Relaxed structures: R-3m KYS2(0001) on F-43m GaAs(111)B

4 cells of KYS2(0001) on 4 of GaAs(111)B, with [2-1-10] along [10-1]; the film is strained by −0.8% and −0.8% in the plane and +0.6% along its normal. The learned potential PET-MAD placed the film on the substrate, for up to three pairs of terminations. DFT then relaxed up to 6 Å on each side of the interface, with the rest of the substrate held and the rest of the film rigid, and the same atoms of each slab alone.

The interface (28 As, 28 Ga, 12 K, 24 S and 12 Y atoms), relaxed in r2SCAN+rVV10:
104
Lattice="7.9899 0 0 -3.9949 6.9194 0 0 0 57.6" pbc="T T F"
Ga 3.992 2.481 6.911
Ga -2.154 5.673 6.912
Ga 2.153 5.671 6.907
As -0.003 0.291 6.995
As -1.746 3.308 6.994
As 1.741 3.31 6.992
As 0 6.915 7.055
Ga 0.002 0.004 9.476
Ga -1.991 3.454 9.476
Ga 1.993 3.455 9.473
Ga 0.003 6.918 9.551
As 1.993 1.155 10.341
As 6.001 1.155 10.341
As 0.002 4.604 10.341
As 3.996 4.611 10.33
Ga 1.998 1.153 12.777
Ga 5.992 1.153 12.777
Ga 0 4.613 12.777
Ga 3.995 4.613 12.777
As 0 2.307 13.593
As 3.995 2.307 13.593
As -1.998 5.766 13.593
As 1.998 5.766 13.593
Ga 0 2.307 16.039
Ga 3.995 2.307 16.039
Ga -1.998 5.766 16.039
Ga 1.998 5.766 16.039
As 0 0 16.855
As 3.995 0 16.855
As -1.997 3.46 16.855
As 1.997 3.46 16.855
Ga 0 0 19.301
Ga 3.995 0 19.301
Ga -1.997 3.46 19.301
Ga 1.997 3.46 19.301
As 1.998 1.153 20.117
As 5.992 1.153 20.117
As 0 4.613 20.117
As 3.995 4.613 20.117
Ga 1.998 1.153 22.563
Ga 5.992 1.153 22.563
Ga 0 4.613 22.563
Ga 3.995 4.613 22.563
As -0.001 2.312 23.313
As 1.992 5.763 23.313
As -1.997 5.766 23.355
As 3.999 2.303 23.518
Ga -0.016 2.255 25.725
Ga 2.037 5.801 25.725
Ga -2.094 5.819 25.788
Ga 4.104 2.245 26.086
As 1.963 3.477 26.599
As 7.908 0.046 26.695
As -1.816 3.565 26.76
As 0.001 6.703 26.76
Ga 0.554 4.307 28.468
K 5.564 1.402 29.014
K -2.535 6.078 29.163
S 1.148 3.957 30.724
S 3.341 0.448 31.106
S 7.317 0.392 31.124
S 5.28 3.806 31.107
Y 1.302 1.547 32.473
Y -0.742 5.045 32.514
Y 3.309 5.023 32.472
Y 5.302 1.554 32.625
S -0.646 2.739 34.026
S 3.249 2.739 34.01
S 1.302 6.114 34.026
S -2.72 6.186 34
K 3.319 0.39 36.169
K 7.314 0.39 36.169
K 1.321 3.849 36.169
K 5.316 3.849 36.169
S 1.322 1.542 38.331
S 5.317 1.542 38.331
S -0.676 5.001 38.331
S 3.319 5.001 38.331
Y -0.676 2.697 39.829
Y 3.318 2.697 39.829
Y -2.674 6.156 39.829
Y 1.321 6.156 39.829
S 3.319 0.39 41.328
S 7.314 0.39 41.328
S 1.321 3.85 41.328
S 5.316 3.85 41.328
K 1.321 1.543 43.487
K 5.316 1.543 43.487
K -0.676 5.003 43.487
K 3.319 5.003 43.487
S -0.663 2.686 45.624
S 3.303 2.703 45.626
S 1.335 6.146 45.624
S -2.69 6.163 45.626
Y 3.336 0.377 47.107
Y 7.298 0.397 47.15
Y 5.333 3.837 47.107
Y 1.305 3.856 47.15
S 1.325 1.54 48.641
S 5.312 1.546 48.606
S -0.68 5.006 48.606
S 3.322 5 48.641
K 3.343 2.683 50.488
K -2.649 6.143 50.488

The strained slab of R-3m KYS2(0001) alone (12 K, 24 S and 12 Y atoms), relaxed in r2SCAN+rVV10:
48
Lattice="7.9899 0 0 -3.9949 6.9194 0 0 0 34.56" pbc="T T F"
K 3.816 2.436 6.645
K -2.176 5.895 6.645
S 3.833 0.119 8.458
S 7.831 0.117 8.485
S 1.839 3.577 8.485
S 5.831 3.579 8.458
Y 1.82 1.282 9.986
Y 5.854 1.259 9.952
Y -0.139 4.719 9.952
Y 3.817 4.741 9.986
S -0.171 2.432 11.468
S 3.85 2.416 11.465
S -2.143 5.876 11.465
S 1.826 5.891 11.468
K 3.836 0.118 13.621
K 7.83 0.118 13.621
K 1.838 3.578 13.621
K 5.833 3.578 13.621
S 1.839 1.27 15.783
S 5.834 1.27 15.783
S -0.159 4.73 15.783
S 3.836 4.73 15.783
Y -0.16 2.425 17.281
Y 3.835 2.425 17.281
Y -2.157 5.885 17.281
Y 1.838 5.885 17.281
S 3.835 0.118 18.78
S 7.83 0.118 18.78
S 1.838 3.578 18.78
S 5.833 3.578 18.78
K 1.838 1.271 20.94
K 5.833 1.271 20.94
K -0.159 4.731 20.94
K 3.836 4.731 20.94
S -0.146 2.415 23.076
S 3.82 2.432 23.078
S -2.173 5.891 23.078
S 1.852 5.874 23.076
Y 3.853 0.105 24.559
Y 7.815 0.125 24.602
Y 1.822 3.585 24.602
Y 5.85 3.565 24.559
S 1.841 1.268 26.093
S 5.829 1.274 26.058
S -0.164 4.734 26.058
S 3.839 4.728 26.093
K 3.86 2.412 27.94
K -2.132 5.871 27.94

The interface (28 As, 28 Ga, 12 K, 24 S and 12 Y atoms), relaxed in r2SCAN+rVV10:
104
Lattice="7.9899 0 0 -3.9949 6.9194 0 0 0 60.48" pbc="T T F"
As -2.003 5.761 7.014
Ga -2.003 3.704 8.572
Ga -3.782 6.794 8.581
Ga -0.223 6.79 8.583
As 5.984 1.148 9.101
Ga 1.994 3.463 9.456
As 1.994 1.129 9.72
As -0.03 4.619 9.721
As 4.017 4.624 9.724
Ga 5.992 1.155 11.818
Ga 1.997 1.166 12.142
Ga 0.011 4.606 12.142
Ga 3.985 4.607 12.145
As 0 2.307 12.876
As 3.995 2.307 12.876
As -1.998 5.766 12.876
As 1.998 5.766 12.876
Ga 0 2.307 15.323
Ga 3.995 2.307 15.323
Ga -1.998 5.766 15.323
Ga 1.998 5.766 15.323
As 0 0 16.138
As 3.995 0 16.138
As -1.997 3.46 16.138
As 1.997 3.46 16.138
Ga 0 0 18.585
Ga 3.995 0 18.585
Ga -1.997 3.46 18.585
Ga 1.997 3.46 18.585
As 1.998 1.153 19.4
As 5.992 1.153 19.4
As 0 4.613 19.4
As 3.995 4.613 19.4
Ga 1.998 1.153 21.846
Ga 5.992 1.153 21.846
Ga 0 4.613 21.846
Ga 3.995 4.613 21.846
As 0 2.307 22.662
As 3.995 2.307 22.662
As -1.998 5.766 22.662
As 1.998 5.766 22.662
Ga -0.004 2.287 25.111
Ga 3.993 2.309 25.118
Ga -2.019 5.779 25.113
Ga 2.013 5.78 25.111
As 7.986 0.003 25.921
As -1.98 3.472 25.928
As 1.974 3.474 25.933
As -0.002 6.899 25.928
Ga 4.005 0.484 28.313
Ga 2.407 3.225 28.321
Ga 5.579 3.21 28.313
Ga 7.971 0.012 28.355
As 1.934 1.13 29.397
As 6.049 1.122 29.444
As 3.985 4.682 29.397
K 3.973 2.323 32.051
K -1.992 5.768 32.059
S 3.99 0.006 34.069
S -2.001 3.468 34.069
S 2.012 3.456 34.092
S -3.973 6.912 34.083
Y 6.018 1.144 35.51
Y 0.023 4.605 35.52
Y 1.997 1.159 35.559
Y 3.994 4.618 35.559
S 0 2.309 37.062
S 4.022 2.296 37.071
S -1.974 5.758 37.074
S 1.999 5.772 37.062
K -1.982 3.456 39.213
K 2.013 3.456 39.213
K -3.979 6.915 39.213
K 0.016 6.915 39.213
S 2.014 1.148 41.375
S 6.009 1.148 41.375
S 0.016 4.608 41.375
S 4.011 4.608 41.375
Y 0.016 2.303 42.873
Y 4.011 2.303 42.873
Y -1.982 5.763 42.873
Y 2.013 5.763 42.873
S -1.982 3.456 44.372
S 2.013 3.456 44.372
S -3.979 6.916 44.372
S 0.016 6.916 44.372
K 2.013 1.149 46.531
K 6.008 1.149 46.531
K 0.016 4.609 46.531
K 4.011 4.609 46.531
S 0.029 2.293 48.668
S 3.995 2.31 48.67
S -1.998 5.769 48.67
S 2.027 5.753 48.668
Y 0 0.003 50.193
Y -1.964 3.443 50.151
Y 1.997 3.463 50.193
Y 0.033 6.903 50.151
S 6.004 1.152 51.65
S 0.012 4.612 51.65
S 2.017 1.146 51.685
S 4.014 4.606 51.685
K 4.035 2.29 53.532
K -1.957 5.75 53.532
